Relaxed structures from a DFT study of these cases:
- interstitial H in Au (Fm-3m)
- a neutral Au vacancy in Au (Fm-3m)
- H trapped at a vacancy in Au (Fm-3m)
- H migration by the interstitial mechanism in Au (Fm-3m)

They can include metastable forms, forms that only their symmetry keeps from distorting, and reference structures, such as a clean host or a free molecule. Many lattices were held, and may come from another functional. Learned potentials proposed many of the starting structures, and made any amorphous part.

A supercell (108 Au and 1 H atoms), relaxed in r2SCAN:
109
Lattice="0 -12.3806 0 -12.3806 0 0 0 0 -12.3806" pbc="T T T"
Au -6.192 -6.192 -12.379
Au -8.187 -10.382 -10.375
Au -10.382 -8.193 -10.38
Au -4.125 -10.32 -10.319
Au -0.008 -10.319 -10.319
Au -6.183 -8.252 -10.317
Au -2.066 -8.252 -10.319
Au -8.253 -6.182 -10.32
Au -4.125 -6.188 -10.319
Au -0.02 -6.171 -10.322
Au -10.32 -4.124 -10.32
Au -6.187 -4.125 -10.319
Au -2.067 -4.124 -10.318
Au -8.251 -2.066 -10.319
Au -4.123 -2.068 -10.318
Au -0.003 -2.066 -10.319
Au -10.318 -0.008 -10.32
Au -6.168 -0.022 -10.321
Au -2.066 -0.003 -10.319
H -9.284 -9.287 -9.285
Au -6.183 -10.318 -8.25
Au -2.065 -10.32 -8.251
Au -4.124 -8.252 -8.251
Au -0.006 -8.253 -8.252
Au -10.321 -6.181 -8.253
Au -2.066 -6.188 -8.252
Au -8.251 -4.125 -8.251
Au -4.123 -4.124 -8.253
Au -0.004 -4.125 -8.252
Au -10.32 -2.066 -8.251
Au -6.187 -2.067 -8.251
Au -2.067 -2.067 -8.253
Au -8.251 -0.01 -8.251
Au -4.125 -0.003 -8.252
Au -10.379 -10.384 -8.193
Au -8.194 -8.186 -8.193
Au -6.17 -6.171 -8.248
Au -0.02 -0.021 -8.249
Au -8.253 -10.318 -6.184
Au -4.125 -10.319 -6.187
Au -0.018 -10.321 -6.171
Au -10.318 -8.253 -6.184
Au -6.172 -8.25 -6.171
Au -2.065 -8.253 -6.187
Au -8.249 -6.171 -6.169
Au -4.12 -6.186 -6.185
Au 0.001 -6.192 -6.191
Au -10.319 -4.125 -6.187
Au -6.185 -4.12 -6.184
Au -2.064 -4.127 -6.189
Au -8.252 -2.066 -6.186
Au -4.127 -2.064 -6.188
Au -0.005 -2.07 -6.185
Au -10.321 -0.02 -6.17
Au -6.191 0.001 -6.191
Au -2.07 -0.005 -6.185
Au -10.319 -10.32 -4.124
Au -6.188 -10.319 -4.125
Au -2.066 -10.318 -4.124
Au -8.252 -8.252 -4.124
Au -4.124 -8.253 -4.124
Au -0.003 -8.253 -4.125
Au -10.319 -6.188 -4.125
Au -6.185 -6.186 -4.119
Au -2.064 -6.189 -4.126
Au -8.253 -4.124 -4.123
Au -4.125 -4.126 -4.126
Au -0.001 -4.127 -4.126
Au -10.318 -2.067 -4.123
Au -6.189 -2.064 -4.126
Au -2.064 -2.065 -4.126
Au -8.252 -0.003 -4.124
Au -4.126 -0.002 -4.126
Au -0.005 -0.005 -4.12
Au -8.251 -10.32 -2.065
Au -4.124 -10.318 -2.066
Au -0.003 -10.319 -2.065
Au -10.32 -8.252 -2.065
Au -6.188 -8.253 -2.065
Au -2.067 -8.254 -2.067
Au -8.252 -6.188 -2.065
Au -4.127 -6.189 -2.064
Au -0.006 -6.186 -2.07
Au -10.318 -4.124 -2.067
Au -6.188 -4.127 -2.064
Au -2.065 -4.126 -2.065
Au -8.253 -2.067 -2.066
Au -4.125 -2.065 -2.065
Au -0.002 -2.064 -2.064
Au -10.318 -0.003 -2.065
Au -6.185 -0.005 -2.07
Au -2.063 -0.001 -2.064
Au -10.318 -10.319 -0.007
Au -6.172 -10.322 -0.018
Au -2.066 -10.319 -0.003
Au -8.254 -8.253 -0.006
Au -4.125 -8.253 -0.002
Au -0.02 -8.249 -0.02
Au -10.322 -6.172 -0.019
Au -2.071 -6.186 -0.005
Au -8.252 -4.125 -0.003
Au -4.127 -4.127 -0.002
Au -0.005 -4.12 -0.005
Au -10.318 -2.066 -0.003
Au -6.185 -2.071 -0.005
Au -2.063 -2.064 -0.002
Au -12.379 0.001 0.001
Au -8.249 -0.019 -0.019
Au -4.12 -0.005 -0.005

A supercell (108 Au and 1 H atoms), relaxed in r2SCAN:
109
Lattice="0 -12.3806 0 -12.3806 0 0 0 0 -12.3806" pbc="T T T"
Au -6.175 -10.333 -12.375
H -8.708 -7.788 -10.784
Au -8.246 -10.365 -10.306
Au -4.118 -10.327 -10.315
Au -0.019 -10.332 -10.315
Au -10.402 -8.293 -10.281
Au -6.152 -8.262 -10.308
Au -2.064 -8.254 -10.318
Au -4.123 -6.184 -10.316
Au -0.006 -6.181 -10.321
Au -8.218 -6.1 -10.281
Au -10.327 -4.117 -10.318
Au -6.175 -4.108 -10.314
Au -2.065 -4.122 -10.317
Au -8.253 -2.06 -10.317
Au -4.12 -2.063 -10.317
Au -0.006 -2.061 -10.317
Au -10.327 -0.003 -10.316
Au -6.177 -0.011 -10.315
Au -2.064 -0.005 -10.318
Au -6.19 -10.316 -8.252
Au -2.066 -6.186 -8.255
Au -0.002 -4.126 -8.254
Au -10.323 -2.059 -8.253
Au -10.312 -10.333 -8.237
Au -2.068 -10.321 -8.249
Au -8.25 -8.257 -8.209
Au -4.117 -8.256 -8.244
Au -0.017 -8.256 -8.239
Au -10.319 -6.188 -8.247
Au -6.172 -6.196 -8.238
Au -8.25 -4.109 -8.239
Au -4.123 -4.122 -8.25
Au -6.185 -2.058 -8.248
Au -2.064 -2.063 -8.249
Au -8.253 -0.012 -8.24
Au -4.124 -0.002 -8.25
Au -0.006 -0.002 -8.25
Au -8.252 -10.328 -6.182
Au -4.124 -10.32 -6.188
Au -0.005 -10.32 -6.188
Au -10.326 -8.254 -6.186
Au -6.18 -8.255 -6.181
Au -2.064 -8.253 -6.185
Au -8.252 -6.181 -6.186
Au -4.12 -6.186 -6.184
Au -0.004 -6.188 -6.191
Au -10.319 -4.122 -6.191
Au -6.185 -4.121 -6.188
Au -2.061 -4.125 -6.188
Au -8.254 -2.063 -6.184
Au -4.122 -2.064 -6.187
Au -0.002 -2.065 -6.188
Au -10.322 -0.006 -6.184
Au -6.186 -0.002 -6.188
Au -2.062 -0.003 -6.186
Au -10.322 -10.317 -4.131
Au -6.185 -10.322 -4.133
Au -2.063 -10.321 -4.127
Au -8.254 -8.253 -4.129
Au -4.12 -8.253 -4.128
Au -0.006 -8.253 -4.128
Au -10.32 -6.187 -4.133
Au -6.189 -6.185 -4.131
Au -2.063 -6.187 -4.126
Au -8.253 -4.12 -4.129
Au -4.123 -4.125 -4.125
Au 0 -4.127 -4.127
Au -10.321 -2.064 -4.127
Au -6.185 -2.063 -4.127
Au -2.061 -2.066 -4.124
Au -8.254 -0.006 -4.128
Au -4.122 -0.004 -4.126
Au -0.001 -0.002 -4.124
Au -8.251 -10.332 -2.083
Au -4.124 -10.321 -2.069
Au 0 -10.316 -2.064
Au -10.328 -8.251 -2.072
Au -6.175 -8.257 -2.083
Au -2.065 -8.254 -2.068
Au -8.254 -6.179 -2.073
Au -4.127 -6.188 -2.067
Au -0.005 -6.189 -2.068
Au -10.317 -4.121 -2.07
Au -6.189 -4.125 -2.065
Au -2.062 -4.126 -2.063
Au -8.253 -2.061 -2.07
Au -4.124 -2.065 -2.064
Au 0 -2.063 -2.063
Au -10.319 0.001 -2.068
Au -6.186 -0.002 -2.069
Au -2.061 -0.002 -2.064
Au -8.217 -8.29 -0.091
Au -10.316 -10.324 -0.001
Au -2.067 -10.317 -0.006
Au -4.125 -8.256 -0.007
Au -0.006 -8.251 -0.011
Au -10.328 -6.173 -0.015
Au -6.18 -6.19 -0.001
Au -2.069 -6.188 -0.003
Au -8.252 -4.116 -0.011
Au -4.126 -4.123 -0.001
Au -0.004 -4.122 -0.001
Au -10.319 -2.058 -0.003
Au -6.189 -2.059 -0.005
Au -2.062 -2.064 -0.002
Au -8.253 -0.003 -0.009
Au -4.12 -0.005 -0.004
Au -0.003 0.001 -0.002

A supercell (107 Au atoms), relaxed in r2SCAN:
107
Lattice="0 -12.3806 0 -12.3806 0 0 0 0 -12.3806" pbc="T T T"
Au 0 -10.362 -10.362
Au 0 -2.019 -10.362
Au -10.361 -0.001 -10.361
Au -2.02 -0.001 -10.362
Au -8.27 -10.326 -10.325
Au -4.111 -10.326 -10.326
Au -10.326 -8.27 -10.325
Au -6.191 -8.259 -10.318
Au -2.056 -8.271 -10.326
Au -8.26 -6.191 -10.318
Au -4.122 -6.191 -10.318
Au 0 -6.191 -10.321
Au -10.325 -4.111 -10.325
Au -6.191 -4.123 -10.318
Au -2.056 -4.111 -10.325
Au -8.27 -2.056 -10.325
Au -4.111 -2.056 -10.325
Au -6.191 -0.001 -10.321
Au -10.326 -10.326 -8.27
Au -6.191 -10.318 -8.259
Au -2.055 -10.326 -8.27
Au -8.258 -8.258 -8.257
Au -4.124 -8.258 -8.257
Au 0 -8.253 -8.253
Au -10.318 -6.191 -8.259
Au -6.191 -6.191 -8.256
Au -2.063 -6.191 -8.259
Au -8.257 -4.124 -8.257
Au -4.124 -4.125 -8.257
Au -0.001 -4.128 -8.253
Au -10.325 -2.056 -8.27
Au -6.19 -2.063 -8.258
Au -2.056 -2.056 -8.27
Au -8.253 -0.001 -8.252
Au -4.128 0 -8.253
Au 0 -0.001 -8.268
Au -8.26 -10.318 -6.191
Au -4.123 -10.318 -6.19
Au 0 -10.322 -6.191
Au -10.319 -8.259 -6.191
Au -6.191 -8.257 -6.191
Au -2.063 -8.259 -6.191
Au -8.257 -6.191 -6.191
Au -4.125 -6.191 -6.191
Au 0 -6.191 -6.19
Au -10.318 -4.123 -6.19
Au -6.19 -4.125 -6.191
Au -2.063 -4.123 -6.191
Au -8.259 -2.063 -6.19
Au -4.122 -2.063 -6.191
Au 0 -2.06 -6.191
Au -10.322 -0.001 -6.191
Au -6.191 0 -6.19
Au -2.06 0 -6.191
Au -10.326 -10.326 -4.111
Au -6.191 -10.318 -4.122
Au -2.056 -10.326 -4.111
Au -8.258 -8.258 -4.124
Au -4.124 -8.258 -4.124
Au 0 -8.253 -4.128
Au -10.318 -6.191 -4.122
Au -6.191 -6.191 -4.125
Au -2.063 -6.191 -4.122
Au -8.257 -4.124 -4.124
Au -4.124 -4.125 -4.124
Au -0.001 -4.129 -4.129
Au -10.325 -2.056 -4.111
Au -6.191 -2.063 -4.122
Au -2.056 -2.056 -4.111
Au -8.253 -0.001 -4.128
Au -4.129 -0.001 -4.128
Au -0.001 -0.001 -4.114
Au -8.27 -10.326 -2.055
Au -4.112 -10.326 -2.056
Au -10.326 -8.27 -2.055
Au -6.191 -8.259 -2.063
Au -2.056 -8.271 -2.055
Au -8.259 -6.191 -2.063
Au -4.122 -6.191 -2.063
Au -0.001 -6.191 -2.06
Au -10.326 -4.111 -2.055
Au -6.191 -4.123 -2.063
Au -2.056 -4.112 -2.056
Au -8.27 -2.056 -2.056
Au -4.112 -2.056 -2.056
Au -6.191 -0.001 -2.06
Au 0 -10.362 -2.019
Au 0 -2.02 -2.02
Au -10.361 0 -2.02
Au -2.02 -0.001 -2.02
Au -10.361 -10.362 0
Au -2.02 -10.362 -0.001
Au -6.19 -10.322 0
Au -8.253 -8.252 0
Au -4.129 -8.253 0
Au -0.001 -8.268 0
Au -10.322 -6.191 0
Au -6.191 -6.19 0
Au -2.06 -6.191 0
Au -8.253 -4.129 0
Au -4.129 -4.129 0
Au 0 -4.114 0
Au -6.191 -2.06 0
Au -10.361 -2.02 0
Au -2.02 -2.02 0
Au -8.267 -0.001 0
Au -4.114 -0.001 -0.001

A supercell (107 Au and 1 H atoms), relaxed in r2SCAN:
108
Lattice="0 -12.3806 0 -12.3806 0 0 0 0 -12.3806" pbc="T T T"
Au -2.016 -10.364 -12.377
H -11.397 -0.986 -11.402
Au -2.04 -12.374 -10.352
Au -0.007 -10.342 -10.351
Au -6.188 -12.378 -10.32
Au -10.321 -12.322 -10.32
Au -8.257 -10.313 -10.322
Au -4.114 -10.321 -10.323
Au -10.321 -8.264 -10.321
Au -6.187 -8.26 -10.317
Au -2.06 -8.267 -10.322
Au -8.251 -6.194 -10.316
Au -4.121 -6.194 -10.317
Au -0.003 -6.192 -10.32
Au -10.321 -4.125 -10.322
Au -6.187 -4.13 -10.316
Au -2.068 -4.125 -10.322
Au -8.255 -2.06 -10.321
Au -4.118 -2.061 -10.321
Au -0.062 -2.059 -10.325
Au -0.006 -12.375 -8.253
Au -10.322 -10.314 -8.256
Au -6.186 -10.317 -8.254
Au -2.058 -10.323 -8.264
Au -8.253 -8.253 -8.253
Au -4.125 -8.257 -8.253
Au -10.317 -6.194 -8.252
Au -6.189 -6.193 -8.252
Au -2.065 -6.195 -8.254
Au -8.259 -4.123 -8.259
Au -4.128 -4.128 -8.252
Au 0 -4.127 -8.254
Au -10.322 -2.06 -8.255
Au -6.188 -2.065 -8.251
Au -2.067 -2.059 -8.257
Au -8.252 0 -8.252
Au 0 -8.249 -8.246
Au -4.132 -0.001 -8.246
Au -10.32 -12.378 -6.189
Au -2.064 -12.378 -6.185
Au -8.253 -10.316 -6.186
Au -4.121 -10.317 -6.185
Au -0.003 -10.317 -6.185
Au -10.317 -8.26 -6.187
Au -6.188 -8.257 -6.188
Au -2.064 -8.259 -6.186
Au -8.254 -6.192 -6.189
Au -4.124 -6.193 -6.188
Au 0 -6.189 -6.192
Au -10.317 -4.13 -6.188
Au -6.19 -4.128 -6.189
Au -2.065 -4.128 -6.186
Au -8.252 -2.065 -6.188
Au -4.121 -2.065 -6.186
Au -0.003 -2.061 -6.189
Au -6.192 -0.001 -6.192
Au -10.322 -10.321 -4.114
Au -6.185 -10.317 -4.12
Au -2.053 -10.328 -4.106
Au -8.252 -8.256 -4.124
Au -4.121 -8.26 -4.12
Au -0.001 -8.252 -4.129
Au -10.317 -6.195 -4.121
Au -6.189 -6.193 -4.124
Au -2.064 -6.196 -4.121
Au -8.253 -4.128 -4.128
Au -4.125 -4.129 -4.125
Au 0.001 -4.135 -4.132
Au -10.321 -2.06 -4.118
Au -6.187 -2.064 -4.121
Au -2.06 -2.059 -4.114
Au -8.246 -0.001 -4.132
Au -4.129 0 -4.129
Au 0 0 -4.113
Au -6.185 -12.378 -2.063
Au -8.264 -10.323 -2.057
Au -4.105 -10.328 -2.052
Au -10.322 -8.268 -2.06
Au -6.186 -8.26 -2.063
Au -2.053 -8.275 -2.053
Au -8.254 -6.194 -2.064
Au -4.122 -6.195 -2.063
Au -0.003 -6.196 -2.064
Au -10.322 -4.125 -2.067
Au -6.187 -4.127 -2.064
Au -2.058 -4.117 -2.058
Au -8.257 -2.06 -2.067
Au -4.114 -2.059 -2.06
Au -10.352 -12.373 -2.041
Au -12.377 -10.363 -2.018
Au -0.007 -2.03 -2.04
Au -2.017 -0.004 -2.018
Au -10.322 -2.056 -0.062
Au -8.251 -12.374 -0.005
Au -10.352 -10.344 -0.007
Au -6.185 -10.317 -0.003
Au -4.129 -8.252 0
Au 0 -8.268 0
Au -8.246 -8.25 0
Au -10.32 -6.193 -0.003
Au -6.193 -6.188 0
Au -2.064 -6.196 -0.003
Au -8.254 -4.128 0.001
Au -4.132 -4.135 0
Au -0.005 -4.13 -0.006
Au -6.189 -2.061 -0.003
Au -2.041 -2.03 -0.009
Au -4.113 0 0
